Relaxed surfaces of BiYTe (P4/nmm)

Miller indices refer to the conventional cell with roughly a = 4.4 Å, c = 9.2 Å. A slab's termination, or an adsorbate's site, needn't be the most stable one. Unless it was free, the lattice is the bulk crystal's, which may come from another functional.

A (110) slab (20 Bi, 20 Te and 20 Y atoms), relaxed in r2SCAN+rVV10:
60
Lattice="6.1654 0 0 0 18.6526 0 0 0 30.7135" pbc="T T F"
Bi 1.541 0 7.632
Bi 4.624 0 7.632
Te 0 3.472 9.24
Te 3.083 5.86 9.15
Te 0 12.792 9.15
Te 3.083 15.181 9.24
Y 3.083 2.693 9.438
Y 0 15.96 9.438
Y 0 6.477 9.62
Y 3.083 12.176 9.62
Bi 1.541 9.326 10.517
Bi 4.624 9.326 10.517
Bi 1.541 0 10.676
Bi 4.624 0 10.676
Y 0 2.616 12.303
Te 3.083 3.509 12.344
Y 3.083 6.701 12.286
Y 0 11.951 12.286
Te 0 15.144 12.344
Y 3.083 16.036 12.303
Te 0 5.774 12.45
Te 3.083 12.878 12.45
Bi 1.541 9.326 13.653
Bi 4.624 9.326 13.653
Bi 1.541 0 13.887
Bi 4.624 0 13.887
Y 3.083 2.603 15.328
Te 3.083 5.833 15.33
Te 0 12.82 15.33
Y 0 16.05 15.328
Te 0 3.494 15.383
Y 0 6.724 15.385
Y 3.083 11.929 15.385
Te 3.083 15.159 15.383
Bi 1.541 9.326 16.827
Bi 4.624 9.326 16.827
Bi 1.541 0 17.06
Bi 4.624 0 17.06
Te 3.083 3.552 18.264
Te 0 15.101 18.264
Y 0 2.625 18.427
Te 0 5.817 18.369
Y 3.083 6.71 18.411
Y 0 11.943 18.411
Te 3.083 12.835 18.369
Y 3.083 16.028 18.427
Bi 1.541 9.326 20.038
Bi 4.624 9.326 20.038
Bi 1.541 0 20.196
Bi 4.624 0 20.196
Y 3.083 2.849 21.093
Y 0 15.803 21.093
Y 0 6.634 21.276
Y 3.083 12.019 21.276
Te 3.083 5.855 21.473
Te 0 12.798 21.473
Te 0 3.466 21.564
Te 3.083 15.187 21.564
Bi 1.541 9.326 23.082
Bi 4.624 9.326 23.082
